Relaxed point defects in AgAu2Al3O6 (C2/m)

Each is one defect in a periodic cell, named by the atoms that it adds and removes. Nearby atoms may have rearranged, and its site needn't be the most stable one. Unless it was free, the lattice is the bulk crystal's, which may come from another functional.

Al in place of one O atom (Ag8Al25Au16O47, charge +3), loosely relaxed in r2SCAN:
96
Lattice="8.367 0 6.1303 -1.6611 -8.6793 6.1149 1.6611 -8.6793 -6.1149" pbc="T T T"
O 1.74 -8.56 -3.95
Al 3.372 -8.737 -2.818
O 2.459 -10.129 -2.051
O 5.014 -8.645 -2.079
O 2.461 -7.145 -2.102
Ag 2.474 -13.054 0.019
Au 4.966 -11.556 0.022
Au 7.411 -10.167 0.019
Au 2.479 -10.128 0.041
Au 2.497 -7.188 0.022
Au 7.557 -7.217 0.027
Au 0.019 -5.766 -0.039
Ag 2.507 -4.299 -0.009
Ag 5 -8.653 0.066
Au 5.027 -5.783 0.066
Al 0.948 -16.048 1.171
O 0.006 -5.764 2.026
O 4.998 -14.474 2.117
O 7.527 -12.972 2.132
O -0.031 -11.528 2.095
O 4.987 -11.535 2.109
O 2.488 -10.139 2.111
O 7.514 -10.129 2.11
O 0.028 -8.668 2.114
O 2.535 -7.198 2.086
O 7.539 -7.224 2.134
O 5.005 -5.786 2.122
O 4.977 -2.852 2.104
O -0.012 -2.849 2.111
O 2.466 -1.403 2.141
O 2.411 -15.876 2.171
O 2.545 -13.033 2.21
O 5.021 -8.669 2.188
O 2.54 -4.309 2.155
O 7.538 -4.305 2.161
Al 1.67 -8.665 3.024
Al 1.676 -5.733 3.01
Al 6.668 -5.741 3.045
Al 4.252 -15.921 3.131
Al 6.723 -14.42 3.069
Al 4.213 -12.984 3.069
Al 9.174 -13.04 3.079
Al 1.663 -11.571 3.051
Al 6.674 -11.589 3.067
Al 9.156 -10.169 3.109
Al 4.163 -10.092 3.092
Al 6.652 -8.692 3.071
Al 4.176 -7.239 3.09
Al 4.17 -4.317 3.086
Al 9.104 -4.188 3.137
Al 1.666 -2.923 3.075
Al 6.645 -2.874 3.068
Al 4.175 -1.413 3.079
Al 1.819 -14.37 3.279
Al 9.07 -7.307 3.265
O 0.737 -13.058 3.886
O 0.832 -7.194 3.892
O 5.895 -15.886 4.047
O 8.363 -14.464 3.969
O 5.838 -13.006 3.982
O 0.816 -10.123 4.043
O 5.85 -10.14 4.044
O 3.301 -8.66 3.987
O 8.327 -8.743 4.004
O 5.885 -7.201 4.035
O 8.416 -5.757 3.968
O 0.809 -4.339 3.96
O 5.834 -4.317 3.975
O 5.84 -1.438 4.041
O 3.421 -14.482 4.099
O 8.349 -11.573 4.062
O 3.324 -11.55 4.057
O 3.354 -5.782 4.051
O 3.33 -2.849 4.05
O 8.33 -2.813 4.069
Au 1.193 -7.219 5.905
Ag 8.112 -0.253 5.937
Ag 5.813 -12.986 6.122
Au 3.309 -11.547 6.136
Au 8.348 -11.549 6.14
Au 0.792 -10.058 6.149
Au 5.856 -10.133 6.123
Ag 3.445 -8.711 6.137
Ag 8.356 -8.674 6.143
Au 5.876 -7.208 6.101
Au 3.42 -5.728 6.147
Ag 5.863 -4.327 6.117
Au 8.352 -2.928 6.164
Au 8.273 -14.31 6.344
O 5.83 -10.138 8.202
O 5.824 -7.201 8.16
O 3.342 -8.654 8.286
Al 5.021 -8.655 9.139
Al 7.509 -7.198 9.129
Al 7.525 -10.05 9.154
O 6.677 -8.633 9.998

Al in place of one O atom (Ag8Al25Au16O47, charge -1), loosely relaxed in r2SCAN:
96
Lattice="8.367 0 6.1303 -1.6611 -8.6793 6.1149 1.6611 -8.6793 -6.1149" pbc="T T T"
Al 3.491 -8.624 -4.703
O 1.822 -8.696 -3.872
Al 3.415 -8.668 -2.31
O 2.405 -7.133 -1.99
O 2.391 -10.154 -1.917
O 5.169 -8.649 -1.793
Ag 2.418 -13.08 -0.003
Au 7.514 -10.134 0.023
Au 2.491 -7.128 0.048
Au 7.548 -7.145 0.02
Ag 2.48 -4.17 -0.037
Au 0.018 -2.81 -0.046
Au 4.993 -11.588 0.079
Au 2.477 -10.164 0.087
Au 5.006 -5.706 0.084
Ag 5.062 -8.642 0.239
Au 0.109 -14.551 1.124
O -0.054 -11.586 1.933
O -0.021 -8.635 1.926
O 0.014 -5.686 1.919
O 2.601 -7.18 2.05
O 7.508 -12.95 2.098
O 5.011 -11.529 2.146
O 2.603 -10.133 2.073
O 7.511 -10.107 2.098
O 7.459 -7.22 2.089
O 4.985 -5.766 2.142
O 7.443 -4.306 2.119
O 0.019 -2.813 2.118
O 4.978 -14.478 2.155
O 2.597 -13.024 2.19
O 2.55 -4.259 2.167
O 4.945 -2.819 2.159
O 5.025 -8.66 2.264
O 2.523 -16.049 2.521
O 2.455 -1.262 2.546
Al 1.659 -8.655 2.916
Al 1.671 -11.601 2.962
Al 1.672 -5.715 2.967
Al 6.661 -5.734 3.044
Al 1.757 -14.433 3.149
Al 6.742 -14.411 3.059
Al 4.212 -12.987 3.11
Al 6.689 -11.575 3.052
Al 4.168 -10.085 3.137
Al 9.198 -10.111 3.063
Al 6.675 -8.663 3.078
Al 9.172 -7.251 3.052
Al 4.159 -7.225 3.129
Al 4.162 -4.308 3.109
Al 1.662 -2.884 3.119
Al 6.66 -2.885 3.052
Al 4.242 -15.904 3.22
Al 4.196 -1.402 3.213
O 0.823 -10.153 3.633
O 0.856 -7.182 3.669
O 8.398 -14.472 3.858
O 0.768 -13.028 3.856
O 8.339 -8.662 3.915
O 8.371 -5.77 3.93
O 0.805 -4.331 3.928
O 8.36 -2.842 3.922
O 5.866 -12.995 3.981
O 8.347 -11.551 3.991
O 5.872 -10.125 4.04
O 3.272 -8.653 3.976
O 5.865 -7.182 4.033
O 3.32 -5.781 4.047
O 5.828 -4.315 3.981
O 5.932 -15.853 4.065
O 3.395 -14.408 4.133
O 3.335 -11.527 4.052
O 3.357 -2.896 4.13
O 5.902 -1.445 4.06
Au 0.707 -9.992 5.76
Au 0.371 -7.07 5.761
Ag 8.152 -17.312 5.937
Au 8.328 -11.633 6.032
Ag 8.331 -8.652 6.003
Au 8.355 -5.696 6.006
Ag 5.874 -13.001 6.109
Au 5.792 -10.116 6.093
Au 5.784 -7.202 6.082
Ag 5.838 -4.33 6.103
Au 3.251 -11.463 6.16
Ag 3.114 -8.609 6.172
Au 3.23 -5.799 6.162
O 5.774 -10.138 8.14
O 5.772 -7.195 8.118
O 3.314 -8.654 8.377
Al 7.518 -10.076 8.995
Al 7.522 -7.188 9.017
Al 7.478 -12.97 9.09
Al 5.028 -8.651 9.123
Al 7.522 -4.344 9.139
O 6.699 -8.658 9.884

Al in place of one O atom (Ag8Al25Au16O47, charge -3), loosely relaxed in r2SCAN:
96
Lattice="8.367 0 6.1303 -1.6611 -8.6793 6.1149 1.6611 -8.6793 -6.1149" pbc="T T T"
Ag 1.593 -8.678 -5.662
O 2.233 -10.104 -2.478
Al 3.436 -8.811 -2.065
O 2.304 -7.233 -2.083
O 5.306 -8.672 -1.781
Ag 0.091 -8.744 -0.2
Au 0.056 -14.506 -0.072
Ag 2.491 -12.964 -0.018
Au 7.551 -10.153 0.015
Au 7.595 -7.191 0.034
Au 2.451 -7.104 0.012
Ag 2.47 -4.239 -0.009
Au 4.986 -11.598 0.1
Au 2.829 -9.82 0.058
Au 4.993 -5.732 0.1
Ag 5.209 -8.59 0.272
O -0.049 -11.652 1.932
O -0.056 -8.696 1.914
O -0.13 -2.975 1.946
O -0.072 -5.752 1.953
O -0.028 -14.497 2.081
O 7.448 -13.033 2.128
O 7.368 -10.186 2.087
O 2.573 -7.163 2.055
O 7.416 -7.175 2.11
O 7.491 -4.359 2.125
O 4.962 -14.513 2.209
O 2.53 -13.098 2.199
O 4.958 -11.585 2.18
O 2.543 -10.231 2.184
O 4.973 -5.782 2.16
O 2.524 -4.261 2.18
O 4.99 -2.864 2.188
O 5.003 -8.676 2.303
O 2.504 -16.085 2.635
O 2.61 -1.315 2.589
Al 9.052 -10.213 2.892
Al 1.639 -8.715 2.912
Al 1.647 -11.626 2.985
Al 9.11 -7.183 3.017
Al 1.643 -5.738 2.973
Al 1.591 -2.854 3.025
Al 6.688 -2.931 3.047
Al 1.638 -14.494 3.11
Al 6.673 -14.45 3.064
Al 4.143 -13.039 3.139
Al 6.612 -11.631 3.076
Al 6.64 -8.678 3.084
Al 4.125 -7.242 3.133
Al 6.634 -5.747 3.073
Al 4.144 -4.323 3.131
Al 4.107 -10.121 3.15
Al 4.244 -15.937 3.274
Al 4.276 -1.44 3.278
O 0.755 -10.179 3.675
O 0.81 -7.22 3.65
O 8.366 -8.693 3.763
O 8.365 -14.486 3.931
O 0.769 -13.028 3.918
O 0.753 -4.315 3.882
O 8.37 -2.892 3.911
O 5.824 -13.036 4.009
O 8.298 -11.594 3.952
O 3.251 -8.657 3.971
O 3.312 -5.786 4.037
O 8.307 -5.778 3.983
O 5.835 -4.341 3.989
O 5.953 -15.872 4.083
O 3.331 -11.595 4.099
O 5.843 -10.151 4.065
O 5.848 -7.206 4.066
O 5.969 -1.497 4.069
O 3.355 -14.439 4.164
O 3.396 -2.938 4.156
Au 0.736 -10.127 5.802
Au 0.804 -7.155 5.832
Au 8.388 -11.592 6.018
Au 8.303 -5.758 6.044
Au 8.348 -2.877 6
Ag 5.852 -13.001 6.123
Au 5.816 -10.123 6.116
Au 5.8 -7.245 6.122
Ag 5.789 -4.364 6.117
Au 3.268 -11.518 6.196
Ag 3.167 -8.678 6.192
Au 3.245 -5.825 6.183
Al 0.573 -8.68 7.576
O 5.8 -10.156 8.167
O 5.797 -7.22 8.176
O 3.376 -8.678 8.415
Al 7.501 -10.098 9.032
Al 7.515 -7.282 9.049
Al 7.516 -13.02 9.107
Al 7.483 -4.37 9.094
Al 5.062 -8.679 9.206
O 6.709 -8.686 10.005

Al in place of one O atom (Ag8Al25Au16O47, charge +2, atomic moments summing to 0.8 μB), loosely relaxed in r2SCAN:
96
Lattice="8.367 0 6.1303 -1.6611 -8.6793 6.1149 1.6611 -8.6793 -6.1149" pbc="T T T"
O 1.794 -8.577 -3.966
Al 3.375 -8.716 -2.761
O 2.421 -7.145 -2.063
O 2.456 -10.133 -2.038
O 5.033 -8.678 -2.019
Ag 2.435 -13.129 0.01
Au 4.955 -11.57 0.035
Au 2.472 -10.152 0.042
Au 7.421 -10.166 0.018
Au 2.489 -7.179 0.017
Au 7.546 -7.196 0.008
Ag 2.499 -4.271 -0.007
Ag 4.995 -8.655 0.097
Au 5.022 -5.766 0.083
Au -0.151 -14.278 0.777
Al 1.199 -16.174 1.128
O 0 -8.694 2.048
O -0.012 -5.725 1.962
O 4.994 -14.467 2.136
O 7.512 -12.965 2.133
O -0.031 -11.534 2.085
O 4.982 -11.532 2.12
O 2.492 -10.144 2.103
O 7.511 -10.128 2.102
O 2.561 -7.195 2.054
O 7.511 -7.222 2.1
O 5.003 -5.782 2.132
O 2.542 -4.3 2.149
O 4.97 -2.856 2.115
O -0.007 -2.837 2.101
O 2.545 -13.031 2.218
O 5.021 -8.671 2.198
O 7.516 -4.296 2.156
O 2.478 -1.404 2.18
O 2.445 -15.893 2.346
Al 1.65 -8.665 2.97
Al 1.658 -5.726 2.957
Al 6.665 -5.741 3.048
Al 4.224 -15.919 3.138
Al 6.729 -14.418 3.092
Al 4.209 -12.986 3.087
Al 9.161 -13.048 3.082
Al 1.66 -11.57 3.058
Al 6.675 -11.584 3.068
Al 9.171 -10.155 3.088
Al 4.158 -10.088 3.1
Al 6.662 -8.686 3.065
Al 9.112 -7.282 3.147
Al 4.172 -7.236 3.091
Al 4.164 -4.322 3.097
Al 9.111 -4.203 3.129
Al 1.663 -2.915 3.077
Al 6.643 -2.876 3.071
Al 4.171 -1.417 3.1
Al 1.799 -14.384 3.281
O 0.809 -7.179 3.736
O 0.743 -13.045 3.908
O 8.346 -8.711 3.947
O 8.406 -5.765 3.937
O 0.803 -4.343 3.944
O 8.371 -14.479 3.951
O 5.841 -12.994 3.993
O 0.809 -10.114 4.009
O 5.857 -10.132 4.044
O 3.285 -8.652 3.974
O 5.886 -7.201 4.028
O 3.344 -5.786 4.048
O 5.833 -4.32 3.982
O 5.847 -1.446 4.047
O 5.891 -15.883 4.05
O 3.42 -14.446 4.132
O 8.352 -11.564 4.05
O 3.323 -11.537 4.065
O 3.329 -2.868 4.067
O 8.33 -2.814 4.057
Au 1.275 -7.263 5.744
Ag 8.1 -0.185 5.932
Au 8.371 -5.75 6.043
Ag 5.829 -12.992 6.12
Au 8.351 -11.584 6.124
Au 3.302 -11.544 6.145
Au 5.867 -10.139 6.12
Ag 8.359 -8.672 6.082
Au 5.864 -7.206 6.092
Ag 5.86 -4.326 6.123
Au 0.79 -10.03 6.156
Ag 3.464 -8.729 6.151
Au 3.398 -5.739 6.161
Au 8.355 -2.901 6.154
O 5.804 -7.207 8.146
O 5.816 -10.146 8.195
O 3.332 -8.66 8.308
Al 7.519 -10.054 9.136
Al 5.013 -8.655 9.137
Al 7.49 -7.188 9.091
O 6.675 -8.637 9.979

Al in place of one Ag atom (Ag7Al25Au16O48, charge +2), relaxed in r2SCAN:
96
Lattice="8.367 0 6.1303 -1.6611 -8.6793 6.1149 1.6611 -8.6793 -6.1149" pbc="T T T"
O 1.676 -8.681 -4.262
Al 3.349 -8.682 -3.098
O 2.481 -10.1 -2.166
O 4.979 -8.681 -2.157
O 2.482 -7.264 -2.166
Au 0.003 -14.509 -0.005
Ag 2.516 -13.009 -0.009
Au 5.023 -11.555 0.002
Au 2.487 -10.121 -0.036
Au 7.553 -10.112 0.015
Ag 5 -8.681 0.001
Au 2.488 -7.245 -0.036
Au 7.551 -7.248 0.016
Au 5.022 -5.806 0.003
Ag 2.516 -4.354 -0.009
Au 0.005 -2.851 -0.007
O 2.499 -15.908 2.062
O -0.012 -14.485 2.062
O 5.015 -14.501 2.093
O 2.536 -13.032 2.143
O -0.007 -11.564 2.085
O 5.012 -11.561 2.091
O 7.516 -10.151 2.084
O 2.489 -10.145 2.075
O 2.49 -7.217 2.075
O 7.516 -7.21 2.084
O -0.006 -5.798 2.084
O 5.013 -5.802 2.092
O 2.537 -4.329 2.142
O -0.01 -2.876 2.063
O 5.015 -2.86 2.093
O 2.5 -1.456 2.061
O 7.547 -13.037 2.166
O -0.031 -8.681 2.215
O 5.046 -8.681 2.156
O 7.548 -4.326 2.166
Al 1.675 -14.452 3.045
Al 1.682 -11.607 3.047
Al 9.183 -10.126 3.034
Al 1.675 -8.681 3.047
Al 9.183 -7.236 3.033
Al 1.682 -5.755 3.045
Al 1.676 -2.911 3.046
Al 4.182 -15.94 3.06
Al 6.689 -14.451 3.074
Al 4.181 -13.028 3.06
Al 6.682 -11.606 3.073
Al -0.818 -10.125 3.085
Al 4.182 -10.106 3.059
Al 6.691 -8.681 3.071
Al 4.182 -7.256 3.059
Al -0.819 -7.236 3.085
Al 6.683 -5.756 3.074
Al 4.182 -4.335 3.059
Al 6.689 -2.911 3.073
Al 4.183 -1.421 3.06
O 8.397 -8.681 3.904
O 3.348 -14.501 4.027
O 0.818 -13.037 3.955
O 5.827 -13.032 3.976
O 3.351 -11.56 4.028
O 8.37 -11.565 4.034
O 0.848 -10.151 4.035
O 5.875 -10.144 4.044
O 3.319 -8.681 3.964
O 0.848 -7.21 4.035
O 5.875 -7.218 4.044
O 3.351 -5.802 4.028
O 8.37 -5.798 4.035
O 0.817 -4.326 3.954
O 5.827 -4.33 3.976
O 3.35 -2.861 4.026
O 5.865 -15.905 4.058
O 8.375 -14.485 4.056
O 8.375 -2.875 4.056
O 5.867 -1.457 4.058
Ag 5.847 -13.01 6.128
Au 3.342 -11.557 6.117
Au 8.367 -11.58 6.124
Au 0.81 -10.12 6.106
Ag 3.364 -8.681 6.119
Ag 8.365 -8.681 6.125
Au 0.809 -7.243 6.105
Au 3.34 -5.805 6.117
Au 8.367 -5.783 6.125
Ag 5.849 -4.353 6.128
Au 5.876 -10.119 6.155
Au 5.874 -7.244 6.154
O 5.882 -10.099 8.286
O 3.386 -8.68 8.276
O 5.881 -7.263 8.285
Al 7.536 -13.02 9.184
Al 5.016 -8.681 9.22
Al 7.535 -4.341 9.181
O 6.69 -8.679 10.382
Al 6.705 -8.68 12.24

Al in place of one Ag atom (Ag7Al25Au16O48, charge +1, atomic moments summing to 0.7 μB), loosely relaxed in r2SCAN:
96
Lattice="8.367 0 6.1303 -1.6611 -8.6793 6.1149 1.6611 -8.6793 -6.1149" pbc="T T T"
O 1.681 -8.681 -4.164
Al 3.343 -8.681 -3.091
O 4.982 -8.681 -2.156
O 2.49 -10.111 -2.14
O 2.49 -7.251 -2.139
Ag 2.51 -13.02 -0.006
Au 5.027 -11.553 0.003
Au 2.499 -10.13 -0.025
Au 7.564 -10.102 0.013
Ag 5.014 -8.681 0.002
Au 7.567 -7.26 0.013
Au 2.499 -7.232 -0.025
Au 5.027 -5.811 0.003
Ag 2.509 -4.342 -0.006
Au 0.001 -2.828 -0.005
O 2.503 -15.9 2.078
O -0.008 -14.483 2.076
O 5.012 -14.491 2.09
O 2.536 -13.026 2.147
O -0.005 -11.562 2.084
O 5.012 -11.558 2.092
O 2.498 -10.143 2.076
O 7.514 -10.15 2.097
O 2.497 -7.219 2.076
O 7.513 -7.212 2.098
O -0.005 -5.8 2.084
O 5.012 -5.804 2.092
O 2.536 -4.335 2.146
O -0.008 -2.879 2.077
O 5.012 -2.871 2.09
O 2.502 -1.462 2.078
O 7.545 -13.028 2.163
O -0.015 -8.681 2.19
O 5.044 -8.681 2.158
O 7.545 -4.333 2.162
Al 1.679 -11.601 3.049
Al 9.189 -10.116 3.04
Al 1.674 -8.681 3.049
Al 9.19 -7.246 3.04
Al 1.68 -5.761 3.049
Al 4.183 -15.938 3.06
Al 1.675 -14.449 3.05
Al 6.689 -14.449 3.069
Al 4.182 -13.024 3.059
Al 6.686 -11.6 3.072
Al -0.825 -10.115 3.08
Al 4.182 -10.104 3.06
Al 6.691 -8.681 3.07
Al 4.182 -7.257 3.059
Al -0.826 -7.247 3.08
Al 6.686 -5.761 3.071
Al 4.182 -4.338 3.059
Al 1.676 -2.913 3.05
Al 6.689 -2.913 3.069
Al 4.182 -1.424 3.059
O 8.38 -8.681 3.93
O 5.862 -15.9 4.042
O 3.353 -14.491 4.029
O 8.372 -14.482 4.043
O 0.819 -13.029 3.957
O 5.829 -13.027 3.972
O 3.353 -11.558 4.027
O 8.37 -11.562 4.037
O 0.851 -10.15 4.022
O 5.867 -10.143 4.043
O 3.32 -8.681 3.962
O 0.851 -7.213 4.022
O 5.867 -7.219 4.042
O 3.353 -5.804 4.027
O 8.37 -5.8 4.036
O 0.82 -4.333 3.956
O 5.828 -4.335 3.972
O 3.352 -2.871 4.029
O 8.372 -2.88 4.043
O 5.862 -1.462 4.041
Au 8.366 -14.534 6.124
Ag 5.855 -13.02 6.125
Au 3.336 -11.552 6.115
Au 8.365 -11.586 6.125
Au 0.797 -10.104 6.106
Au 5.864 -10.131 6.145
Ag 3.35 -8.681 6.119
Ag 8.364 -8.681 6.125
Au 0.798 -7.259 6.106
Au 5.864 -7.231 6.144
Au 3.335 -5.808 6.115
Au 8.366 -5.774 6.124
Ag 5.855 -4.342 6.125
O 5.874 -10.111 8.259
O 3.384 -8.681 8.276
O 5.875 -7.25 8.258
Al 7.535 -13.021 9.182
Al 5.022 -8.681 9.211
Al 7.535 -4.341 9.183
O 6.684 -8.681 10.284
Al 6.705 -8.681 12.24

Al in place of one Au atom (Ag8Al25Au15O48, charge +2), loosely relaxed in r2SCAN:
96
Lattice="8.367 0 6.1303 -1.6611 -8.6793 6.1149 1.6611 -8.6793 -6.1149" pbc="T T T"
O 1.685 -8.679 -3.99
Al 0.834 -10.105 -3.062
Al 3.336 -8.676 -3.067
Al 0.844 -13.013 -3.035
O 4.982 -8.657 -2.155
O 2.508 -10.129 -2.093
O 2.496 -7.19 -2.143
Al 0.002 -14.479 -0.003
Ag 2.501 -13.019 -0.002
Au 5.014 -11.561 0.006
Au 2.504 -10.132 -0.006
Au 7.52 -10.123 0.015
Ag 0.001 -8.698 -0.003
Ag 5.033 -8.664 0.003
Au 2.501 -7.213 -0.021
Au 7.628 -7.157 0.016
Au 5.018 -5.802 0
Ag 2.507 -4.342 -0.022
Au 0.001 -2.883 -0.002
O -0.001 -14.48 1.858
O 2.493 -15.885 2.056
O 5.018 -14.481 2.102
O 2.54 -13.022 2.124
O -0.005 -11.57 2.057
O 5.021 -11.567 2.099
O 7.524 -10.156 2.106
O 2.504 -10.148 2.079
O 2.491 -7.216 2.089
O 7.534 -7.212 2.074
O -0.031 -5.801 2.133
O 5.014 -5.804 2.087
O 7.546 -4.335 2.138
O -0.003 -2.88 2.095
O 5.013 -2.867 2.092
O 2.506 -1.45 2.082
O 7.566 -13.049 2.221
O 0.025 -8.68 2.155
O 5.048 -8.682 2.157
O 2.529 -4.337 2.154
Al 1.685 -14.442 3.028
Al 1.681 -11.599 3.046
Al 9.196 -7.259 3.047
Al 4.186 -15.924 3.062
Al 6.687 -14.443 3.096
Al 4.185 -13.018 3.062
Al 6.691 -11.599 3.078
Al -0.83 -10.106 3.056
Al 4.185 -10.109 3.062
Al 1.681 -8.688 3.05
Al 6.69 -8.688 3.073
Al -0.826 -7.26 3.077
Al 4.185 -7.255 3.062
Al 1.682 -5.76 3.058
Al 6.689 -5.761 3.067
Al 4.185 -4.334 3.062
Al 1.685 -2.907 3.056
Al 6.686 -2.907 3.069
Al 4.186 -1.414 3.062
O 0.805 -13.049 3.904
O 3.354 -14.481 4.023
O 5.83 -13.023 3.999
O 3.35 -11.567 4.026
O 0.848 -10.156 4.018
O 5.867 -10.148 4.045
O 3.324 -8.682 3.967
O 8.346 -8.68 3.97
O 5.88 -7.217 4.036
O 3.357 -5.804 4.037
O 8.402 -5.8 3.992
O 0.825 -4.335 3.988
O 5.841 -4.337 3.97
O 3.358 -2.866 4.032
O 8.374 -2.88 4.03
O 5.865 -1.449 4.042
O 5.879 -15.883 4.069
O 8.377 -11.57 4.067
O 0.836 -7.213 4.05
O 8.373 -14.479 4.266
Ag 5.87 -13.018 6.127
Au 8.366 -11.674 6.128
Au 3.355 -11.56 6.118
Au 0.854 -10.124 6.109
Au 5.866 -10.133 6.129
Ag -1.66 -8.675 6.112
Ag 3.338 -8.665 6.122
Au 0.742 -7.161 6.109
Au 5.87 -7.216 6.144
Au 3.349 -5.805 6.124
Au 8.366 -5.794 6.127
Ag 5.864 -4.342 6.146
O 5.863 -10.129 8.218
O 3.389 -8.657 8.278
O 5.875 -7.19 8.266
Al 7.527 -13.013 9.16
Al 5.035 -8.675 9.191
O 6.685 -8.679 10.115

Al in place of one Au atom (Ag8Al25Au15O48, charge +1, atomic moments summing to 0.7 μB), loosely relaxed in r2SCAN:
96
Lattice="8.367 0 6.1303 -1.6611 -8.6793 6.1149 1.6611 -8.6793 -6.1149" pbc="T T T"
O 1.689 -8.68 -3.977
Al 0.833 -10.105 -3.062
Al 3.337 -8.677 -3.058
Al 0.835 -7.25 -3.077
Al 0.835 -13.022 -3.042
O 2.51 -10.137 -2.09
O 4.988 -8.668 -2.15
O 2.503 -7.202 -2.115
Ag 0.002 -17.336 -0.003
Al 0.002 -14.46 -0.004
Ag 2.49 -13.027 -0.001
Au 5.008 -11.563 0.004
Au 2.5 -10.137 -0.001
Au 7.524 -10.119 0.011
Ag 0.001 -8.703 -0.003
Ag 5.035 -8.665 0.004
Au 2.506 -7.223 -0.01
Au 7.625 -7.163 0.012
Au 5.031 -5.802 0.002
Ag 2.509 -4.34 -0.013
Au 0 -2.876 -0.003
O -0.002 -14.483 1.95
O 2.497 -15.889 2.079
O 5.015 -14.48 2.098
O 2.539 -13.018 2.144
O -0.002 -11.563 2.08
O 5.015 -11.559 2.094
O 2.503 -10.144 2.086
O 7.521 -10.145 2.099
O 2.5 -7.216 2.089
O 7.529 -7.212 2.092
O -0.018 -5.8 2.109
O 5.014 -5.803 2.09
O -0.002 -2.878 2.089
O 5.013 -2.872 2.093
O 2.506 -1.454 2.087
O 7.558 -13.037 2.192
O 0.025 -8.679 2.153
O 5.046 -8.679 2.157
O 2.535 -4.337 2.152
O 7.546 -4.337 2.153
Al 1.674 -14.443 3.037
Al 4.186 -15.927 3.062
Al 6.697 -14.444 3.087
Al 4.185 -13.018 3.062
Al 1.679 -11.595 3.056
Al 6.692 -11.595 3.069
Al -0.829 -10.106 3.056
Al 4.185 -10.105 3.062
Al 1.677 -8.681 3.055
Al 6.693 -8.681 3.07
Al 4.185 -7.253 3.062
Al -0.831 -7.25 3.071
Al 1.68 -5.762 3.055
Al 6.69 -5.762 3.07
Al 4.185 -4.337 3.062
Al 1.681 -2.911 3.055
Al 6.69 -2.912 3.069
Al 4.185 -1.42 3.062
O 0.813 -13.037 3.933
O 5.874 -15.89 4.046
O 3.356 -14.481 4.026
O 5.832 -13.018 3.981
O 3.356 -11.559 4.029
O 8.374 -11.563 4.044
O 0.85 -10.145 4.025
O 5.867 -10.144 4.038
O 3.325 -8.679 3.968
O 8.346 -8.679 3.972
O 0.842 -7.212 4.032
O 5.87 -7.216 4.036
O 3.357 -5.803 4.034
O 8.389 -5.8 4.016
O 0.825 -4.337 3.971
O 5.835 -4.337 3.973
O 3.358 -2.872 4.031
O 8.373 -2.878 4.036
O 5.865 -1.454 4.036
O 8.373 -14.482 4.174
Ag 5.882 -13.026 6.125
Au 8.367 -11.672 6.127
Au 3.361 -11.562 6.12
Au 0.849 -10.12 6.114
Au 5.871 -10.138 6.126
Ag 3.336 -8.666 6.12
Au 0.748 -7.165 6.112
Au 5.866 -7.223 6.135
Au 3.339 -5.801 6.122
Au 8.366 -5.797 6.127
Ag 5.862 -4.34 6.137
O 5.86 -10.137 8.214
O 5.868 -7.202 8.24
O 3.383 -8.668 8.273
Al 7.536 -13.022 9.166
Al 5.033 -8.677 9.182
O 6.681 -8.68 10.1

Au in place of one O atom (Ag8Al24Au17O47, charge +1), loosely relaxed in r2SCAN:
96
Lattice="8.367 0 6.1303 -1.6611 -8.6793 6.1149 1.6611 -8.6793 -6.1149" pbc="T T T"
Au 1.331 -8.688 -4.627
Al 3.368 -8.68 -3.018
O 2.454 -10.112 -2.101
O 4.976 -8.68 -2.113
O 2.454 -7.249 -2.103
Au -0.001 -14.528 0.017
Ag 2.49 -12.97 0.03
Au 4.995 -11.554 0.027
Au 2.482 -10.12 0.016
Au 7.521 -10.122 0.021
Ag 5.003 -8.679 0.029
Au 2.482 -7.238 0.015
Au 7.523 -7.236 0.02
Au 4.996 -5.804 0.027
Ag 2.49 -4.387 0.029
Au -0.001 -2.829 0.018
O 2.506 -15.873 2.137
O 4.98 -14.473 2.117
O -0.043 -14.433 2.135
O -0.013 -11.556 2.1
O 4.973 -11.569 2.111
O 7.444 -10.191 2.142
O 2.496 -10.149 2.108
O 0.057 -8.679 2.124
O 2.496 -7.21 2.107
O 7.445 -7.168 2.141
O -0.013 -5.803 2.098
O 4.973 -5.79 2.11
O -0.043 -2.927 2.136
O 4.98 -2.886 2.117
O 2.505 -1.486 2.136
O 2.504 -13.018 2.18
O 7.522 -13.028 2.187
O 5.014 -8.68 2.164
O 2.504 -4.341 2.18
O 7.522 -4.331 2.187
Al 4.165 -15.922 3.095
Al 6.658 -14.45 3.074
Al 1.646 -14.43 3.074
Al 9.168 -13.066 3.097
Al 4.151 -13.026 3.087
Al 1.667 -11.592 3.09
Al 6.627 -11.629 3.076
Al 4.162 -10.108 3.071
Al 1.677 -8.679 3.067
Al 6.653 -8.68 3.057
Al 4.162 -7.251 3.071
Al 1.668 -5.767 3.089
Al 6.628 -5.731 3.075
Al 4.152 -4.333 3.086
Al 9.168 -4.294 3.098
Al 1.646 -2.93 3.074
Al 6.658 -2.909 3.074
Al 4.165 -1.437 3.094
Al 9.103 -10.244 3.232
Al 9.104 -7.117 3.226
O 5.846 -15.91 4.027
O 8.349 -14.531 4.033
O 0.791 -13.011 3.996
O 5.799 -13.036 3.993
O 0.849 -10.146 4.03
O 5.84 -10.144 4.032
O 3.317 -8.679 3.976
O 8.336 -8.68 3.967
O 0.851 -7.212 4.028
O 5.841 -7.215 4.032
O 0.792 -4.349 3.996
O 5.799 -4.324 3.993
O 8.349 -2.829 4.034
O 5.846 -1.45 4.027
O 3.324 -14.482 4.062
O 3.348 -11.562 4.051
O 8.308 -11.63 4.101
O 3.349 -5.797 4.051
O 8.309 -5.731 4.098
O 3.324 -2.877 4.062
Ag -0.874 -8.661 5.467
Ag 5.862 -13.053 6.147
Au 3.388 -11.61 6.142
Au 5.838 -10.152 6.09
Ag 3.372 -8.681 6.117
Ag 8.335 -8.679 6.119
Au 5.839 -7.209 6.09
Au 3.392 -5.746 6.142
Ag 5.864 -4.305 6.147
Au 8.34 -11.603 6.168
Au 1.009 -10.268 6.162
Au 1.013 -7.089 6.164
Au 8.341 -5.756 6.166
O 5.796 -10.188 8.145
O 5.796 -7.172 8.144
O 3.315 -8.679 8.266
Al 7.5 -10.115 9.074
Al 4.953 -8.68 9.096
Al 7.5 -7.245 9.07
O 6.588 -8.681 9.823
